Relaxed structures from a DFT study of an ordered monolayer of the amine C8H19N (R-NH2 → RNH2*, R = octyl) on bare monoclinic HfO2(-111)

They can include metastable forms, forms that only their symmetry keeps from distorting, and reference structures, such as a clean host or a free molecule. Many lattices were held, and may come from another functional. Learned potentials proposed many of the starting structures, and made any amorphous part.

A slab (16 C, 38 H, 12 Hf, 2 N and 24 O atoms), relaxed in rev-vdW-DF2 with the first 12 atoms held:
92
Lattice="6.2653 3.6776 0 -5.6051 3.6776 0 0 0 42" pbc="T T F"
O -3.946 3.174 1
O 4.985 4.093 1.448
O -1.22 4.177 1.553
Hf -2.428 2.306 1.904
O 2.559 4.306 1.949
O 1.771 1.988 2.136
Hf 3.791 2.556 2.16
Hf 0.645 3.773 2.445
Hf -5.026 3.994 2.425
O 0.221 5.776 2.943
O -0.571 2.208 3.154
O -3.358 3.061 3.492
O 3.72 2.865 4.129
O 1.023 3.842 4.501
O 0.233 0.264 4.727
Hf -0.114 5.697 5.032
Hf -0.287 2.23 5.301
O -1.375 4.098 5.287
O -2.243 1.672 5.529
Hf -3.34 3.509 5.507
Hf 2.755 3.768 5.738
O 1.774 1.817 6.071
O 1.617 5.604 6.277
O 4.534 2.966 6.586
O -0.311 2.515 7.348
O -3.057 3.529 7.692
O 2.412 3.653 7.824
Hf 1.404 1.727 8.329
Hf 2.009 5.618 8.431
Hf 4.481 3.197 8.547
O 0.006 5.064 8.561
O -5.355 3.72 8.816
Hf -1.226 3.458 8.928
O 3.975 5.178 9.203
O -2.34 5.404 9.333
O 0.432 2.655 9.836
H 1.255 4.008 10.504
N 1.679 4.968 10.676
H 2.593 4.832 11.121
H -0.224 5.704 11.079
N -1.787 3.438 11.347
H 1.067 6.872 11.331
H -2.18 2.492 11.416
C 0.796 5.813 11.49
H -3.608 4.459 11.564
H -0.839 3.365 11.738
H -2.19 5.437 11.785
C -2.612 4.451 12.037
C 0.77 5.528 12.989
H 0.318 4.541 13.199
H 4.593 3.031 13.275
H -0.174 0.254 13.446
H 1.806 5.47 13.378
C -2.74 4.32 13.557
H 1.083 1.872 13.662
C 0.008 6.645 13.7
H -3.235 3.369 13.827
H 2.583 2.767 13.855
H -1.734 4.28 14.017
C 2.081 1.824 14.143
C -0.085 6.518 15.215
H 3.77 4.093 15.404
H -0.591 5.574 15.485
H -0.972 1.284 15.562
H 0.934 6.442 15.644
C 1.912 1.795 15.664
H 0.159 3.067 15.709
C 4.782 4.022 15.845
H 1.681 3.935 15.881
H 1.387 0.87 15.965
H 2.907 1.745 16.145
C 1.154 3.014 16.195
C 4.669 3.945 17.366
H 2.911 5.185 17.55
H -1.839 2.391 17.7
C 0.972 3.034 17.714
H 4.16 3.005 17.651
H -0.763 4.319 17.686
H 5.683 3.876 17.808
H 0.763 5.176 17.873
H 0.438 2.122 18.037
C 3.925 5.126 17.985
H 1.962 2.989 18.205
C 0.217 4.273 18.199
C 3.833 5.024 19.507
C 0.006 4.326 19.711
H 3.316 4.099 19.81
H -2.978 2.197 19.946
H -1.428 1.319 19.961
H -0.531 5.242 20.008
H -0.582 3.465 20.064
H 0.967 4.316 20.249

A slab (16 C, 38 H, 12 Hf, 2 N and 24 O atoms), relaxed in rev-vdW-DF2 with the first 12 atoms held:
92
Lattice="6.2653 3.6776 0 -5.6051 3.6776 0 0 0 42" pbc="T T F"
O -3.946 3.174 1
O 4.985 4.093 1.448
O -1.22 4.177 1.553
Hf -2.428 2.306 1.904
O 2.559 4.306 1.949
O 1.771 1.988 2.136
Hf 3.791 2.556 2.16
Hf 0.645 3.773 2.445
Hf -5.026 3.994 2.425
O 0.221 5.776 2.943
O -0.571 2.208 3.154
O -3.358 3.061 3.492
O 3.738 2.903 4.128
O 1.037 3.859 4.501
O 0.225 0.269 4.741
Hf -0.123 5.708 5.036
O -1.395 4.106 5.175
Hf -0.286 2.258 5.296
Hf -3.329 3.542 5.5
O -2.224 1.676 5.602
Hf 2.786 3.747 5.748
O 1.753 1.845 6.042
O 1.619 5.595 6.264
O 4.506 2.846 6.652
O -0.264 2.764 7.32
O -3.032 3.6 7.629
O 2.42 3.688 7.842
Hf 1.393 1.788 8.3
Hf 1.972 5.693 8.291
O 0.198 0.116 8.497
Hf 4.445 3.249 8.674
Hf -1.234 3.494 8.964
O 0.114 5.143 8.979
O -2.455 1.648 9.219
O -2.372 5.386 9.318
O 0.315 2.481 9.841
H -0.73 0.814 10.874
N 5.017 3.597 10.956
H 3.172 4.468 11.231
H 0.052 6.553 11.303
N -1.689 3.658 11.388
H 3.206 2.748 11.543
H -3.55 4.615 11.467
H -1.13 4.495 11.593
H -3.588 2.865 11.743
C 3.766 3.681 11.722
H -1.163 2.866 11.775
C -3.033 3.789 11.988
C 3.822 3.96 13.217
H 1.901 4.927 13.169
H 1.822 3.189 13.397
H 4.395 4.882 13.429
C -3.044 4.021 13.505
H 0.633 1.33 13.592
C 2.383 4.09 13.711
H -2.457 4.931 13.735
H 4.342 3.144 13.755
H 1.219 6.94 13.825
H -2.52 3.188 14.012
C -4.456 4.161 14.086
H 0.241 5.199 14.984
H 0.208 3.449 15.174
C 2.189 4.295 15.208
H 2.704 5.215 15.54
C 1.124 0.678 15.606
C 0.703 4.365 15.55
H -0.833 1.604 15.77
H 2.665 3.467 15.767
H 1.685 1.594 15.868
H 5.415 3.526 15.928
H -3.929 3.526 16.088
C -0.28 0.752 16.212
H -1.573 3.654 16.836
H -1.562 5.413 16.751
C 0.387 4.53 17.032
C -1.119 4.554 17.293
H 0.851 5.457 17.415
H 0.853 3.705 17.604
C -0.281 0.882 17.737
H -2.213 1.833 17.98
H 0.285 1.783 18.036
H 3.994 3.751 17.998
H -5.333 3.707 18.177
C 4.583 4.616 18.353
C -1.493 4.624 18.77
H -2.586 4.639 18.914
H -1.081 5.528 19.244
H -1.095 3.757 19.318
C 4.605 4.628 19.882
H -1.09 1.81 20.269
H 5.083 3.718 20.28
H 3.589 4.684 20.303

A slab (16 C, 38 H, 12 Hf, 2 N and 24 O atoms), relaxed in rev-vdW-DF2 with the first 12 atoms held:
92
Lattice="6.2653 3.6776 0 -5.6051 3.6776 0 0 0 42" pbc="T T F"
O -3.946 3.174 1
O 4.985 4.093 1.448
O -1.22 4.177 1.553
Hf -2.428 2.306 1.904
O 2.559 4.306 1.949
O 1.771 1.988 2.136
Hf 3.791 2.556 2.16
Hf 0.645 3.773 2.445
Hf -5.026 3.994 2.425
O 0.221 5.776 2.943
O -0.571 2.208 3.154
O -3.358 3.061 3.492
O 3.736 2.896 4.13
O 1.036 3.857 4.503
O 0.226 0.267 4.741
Hf -0.125 5.708 5.042
O -1.395 4.106 5.185
Hf -0.286 2.253 5.289
Hf -3.329 3.534 5.5
O -2.228 1.673 5.582
Hf 2.787 3.748 5.751
O 1.757 1.84 6.045
O 1.614 5.594 6.275
O 4.511 2.859 6.659
O -0.281 2.731 7.309
O -3.037 3.571 7.628
O 2.425 3.692 7.843
Hf 1.401 1.776 8.29
Hf 1.98 5.693 8.309
O 0.199 0.117 8.594
Hf 4.434 3.251 8.693
O 0.097 5.154 8.943
Hf -1.187 3.513 8.956
O -2.468 1.622 9.284
O -2.383 5.36 9.309
O 0.372 2.557 9.799
N 4.648 3.247 11.069
H -1.879 2.339 11.199
H 0.04 0.833 11.266
N -1.863 3.357 11.345
H -2.845 3.659 11.331
H -1.266 5.973 11.29
H 3.902 3.883 11.376
H 1.032 6.451 11.398
C 5.933 3.568 11.71
H 0.726 4.407 12.2
H 0.596 2.667 12.302
C -1.281 3.697 12.661
C 0.241 3.598 12.775
H -1.602 4.723 12.919
C 5.885 3.634 13.238
H -1.723 3.051 13.444
H -4.03 4.526 13.443
H -4.04 2.76 13.451
H -0.946 0.854 13.56
H -0.278 6.441 13.631
C -4.581 3.648 13.832
H 2.645 4.438 14.148
H 2.553 2.673 14.155
C 0.617 3.653 14.26
C 2.106 3.583 14.602
H 0.196 4.574 14.714
H 0.104 2.82 14.78
C -4.515 3.643 15.36
H -2.613 2.634 15.457
H -2.49 4.392 15.462
H 0.607 0.878 15.759
H 1.159 6.472 15.751
C -3.078 3.549 15.872
H 4.237 2.556 16.145
C 2.325 3.575 16.119
H 4.364 4.315 16.161
H 1.752 2.734 16.555
C 3.78 3.47 16.572
H 1.878 4.491 16.551
H -1.025 2.499 17.37
C -2.922 3.528 17.391
H -0.887 4.254 17.38
H -3.499 2.685 17.816
C -1.457 3.414 17.818
H -3.366 4.444 17.828
C 3.919 3.442 18.097
H -0.292 0.494 18.243
H 0.231 6.079 18.203
H 3.321 2.603 18.496
H 3.462 4.358 18.517
C 5.362 3.321 18.585
C -1.257 3.388 19.333
H -0.191 3.304 19.599
H 5.417 3.291 19.685
H -1.785 2.535 19.79
H -1.647 4.307 19.801

A slab (8 C, 19 H, 12 Hf, 1 N and 24 O atoms), relaxed in rev-vdW-DF2 with the first 12 atoms held:
64
Lattice="6.2653 3.6776 0 -5.6051 3.6776 0 0 0 42" pbc="T T F"
O -3.946 3.174 1
O 4.985 4.093 1.448
O -1.22 4.177 1.553
Hf -2.428 2.306 1.904
O 2.559 4.306 1.949
O 1.771 1.988 2.136
Hf 3.791 2.556 2.16
Hf 0.645 3.773 2.445
Hf -5.026 3.994 2.425
O 0.221 5.776 2.943
O -0.571 2.208 3.154
O -3.358 3.061 3.492
O 3.738 2.91 4.136
O 1.04 3.859 4.501
O 0.227 0.266 4.741
Hf -0.128 5.707 5.049
O -1.4 4.109 5.166
Hf -0.282 2.253 5.269
Hf -3.332 3.541 5.495
O -2.22 1.679 5.605
Hf 2.794 3.744 5.769
O 1.751 1.849 6.053
O 1.619 5.586 6.277
O 4.502 2.847 6.675
O -0.244 2.791 7.277
O -3.049 3.607 7.604
O 2.434 3.69 7.889
Hf 1.396 1.792 8.324
Hf 1.971 5.712 8.308
O 0.19 0.135 8.537
Hf 4.433 3.243 8.738
Hf -1.221 3.495 8.856
O 0.095 5.163 8.932
O -2.454 1.707 9.246
O -2.38 5.333 9.367
O 0.265 2.541 9.8
H -0.986 0.876 11.034
N 5.038 3.551 10.998
H 2.313 3.669 10.958
H 0.314 6.714 11.114
H -0.013 3.768 11.929
C 2.724 3.794 11.975
H -1.632 5.729 11.97
C 4.098 3.141 12.069
H 2.799 4.882 12.169
H 1.674 2.058 12.665
H -2.44 3.49 12.83
C 1.759 3.123 12.952
C 0.36 3.733 12.97
H 4.535 3.335 13.069
H 0.409 4.775 13.339
H -0.629 1.881 13.474
H -4.813 3.242 13.734
C -0.609 2.928 13.837
C -2.034 3.475 13.862
H 2.182 3.136 13.977
H -2.02 4.53 14.197
H 3.285 5.296 14.443
C -2.977 2.677 14.763
C -4.403 3.223 14.759
H -0.221 2.879 14.874
H -4.434 4.256 15.14
H 1.186 6.291 15.379
H -2.581 2.681 15.795

A slab (8 C, 19 H, 12 Hf, 1 N and 24 O atoms), relaxed in rev-vdW-DF2 with the first 12 atoms held:
64
Lattice="6.2653 3.6776 0 -5.6051 3.6776 0 0 0 42" pbc="T T F"
O -3.946 3.174 1
O 4.985 4.093 1.448
O -1.22 4.177 1.553
Hf -2.428 2.306 1.904
O 2.559 4.306 1.949
O 1.771 1.988 2.136
Hf 3.791 2.556 2.16
Hf 0.645 3.773 2.445
Hf -5.026 3.994 2.425
O 0.221 5.776 2.943
O -0.571 2.208 3.154
O -3.358 3.061 3.492
O 3.739 2.913 4.136
O 1.04 3.86 4.501
O 0.227 0.267 4.742
Hf -0.13 5.708 5.05
O -1.402 4.11 5.157
Hf -0.282 2.255 5.267
Hf -3.333 3.542 5.494
O -2.218 1.68 5.609
Hf 2.794 3.745 5.769
O 1.752 1.85 6.048
O 1.619 5.586 6.276
O 4.497 2.84 6.68
O -0.231 2.818 7.269
O -3.045 3.611 7.603
O 2.43 3.691 7.888
Hf 1.406 1.792 8.31
Hf 1.968 5.715 8.305
O 0.185 0.139 8.499
Hf 4.429 3.254 8.746
Hf -1.21 3.498 8.853
O 0.104 5.172 8.969
O -2.447 1.705 9.218
O -2.376 5.334 9.36
O 0.265 2.519 9.792
H -0.41 0.59 10.836
N 5.056 3.632 11.003
H 2.31 3.738 10.95
H -0.186 6.426 11.38
H -2.169 1.67 11.689
H -0.031 4.021 11.875
C 2.735 3.701 11.969
C 4.141 4.287 11.976
H 2.763 2.627 12.228
H 1.807 5.528 12.658
H -2.381 4.135 12.83
C 0.371 3.921 12.901
C 1.805 4.451 12.923
H 4.569 4.238 12.997
H 0.384 2.832 13.095
H 0.843 0.616 13.711
H -0.582 5.693 13.718
C -1.988 4.054 13.864
C -0.56 4.601 13.904
H 2.205 4.401 13.956
H -1.971 2.972 14.098
H 2.66 2.17 14.595
C -4.375 4.226 14.742
C -2.947 4.765 14.82
H -0.152 4.483 14.927
H -4.418 3.166 15.042
H 0.544 1.111 15.395
H -2.569 4.67 15.854

A slab (8 C, 19 H, 12 Hf, 1 N and 24 O atoms), relaxed in rev-vdW-DF2 with the first 12 atoms held:
64
Lattice="6.2653 3.6776 0 -5.6051 3.6776 0 0 0 42" pbc="T T F"
O -3.946 3.174 1
O 4.985 4.093 1.448
O -1.22 4.177 1.553
Hf -2.428 2.306 1.904
O 2.559 4.306 1.949
O 1.771 1.988 2.136
Hf 3.791 2.556 2.16
Hf 0.645 3.773 2.445
Hf -5.026 3.994 2.425
O 0.221 5.776 2.943
O -0.571 2.208 3.154
O -3.358 3.061 3.492
O 3.74 2.913 4.136
O 1.04 3.86 4.501
O 0.227 0.266 4.742
Hf -0.129 5.707 5.05
O -1.401 4.11 5.16
Hf -0.281 2.255 5.268
Hf -3.332 3.541 5.493
O -2.218 1.68 5.609
Hf 2.796 3.744 5.771
O 1.751 1.849 6.049
O 1.621 5.585 6.276
O 4.499 2.842 6.681
O -0.235 2.81 7.27
O -3.045 3.613 7.601
O 2.433 3.688 7.891
Hf 1.402 1.789 8.309
Hf 1.969 5.711 8.305
O 0.188 0.134 8.505
Hf 4.434 3.242 8.751
Hf -1.219 3.499 8.851
O 0.101 5.165 8.95
O -2.449 1.711 9.224
O -2.38 5.333 9.369
O 0.255 2.515 9.789
H -0.764 0.971 10.806
N 5.133 3.693 10.976
H 2.434 3.309 11.118
H 0.356 6.786 11.138
H 2.723 5.005 11.547
C 2.811 3.968 11.921
H 0.251 3.017 12.042
C 4.273 3.639 12.191
H 0.269 4.756 12.151
H 4.334 2.612 12.583
H -2.199 4.503 12.637
H -2.112 2.754 12.781
C 0.443 3.84 12.752
H 4.681 4.301 12.977
H 0.955 0.953 13.23
C 1.918 3.785 13.152
H 1.583 6.532 13.255
C -2.008 3.689 13.364
H 2.132 2.809 13.625
C -4.498 3.748 13.873
C -0.573 3.793 13.89
H 2.149 4.548 13.919
C -3.083 3.731 14.45
H -0.36 2.93 14.55
H -0.475 4.694 14.528
H -5.264 3.768 14.665
H -2.96 2.863 15.124
H -2.929 4.627 15.079
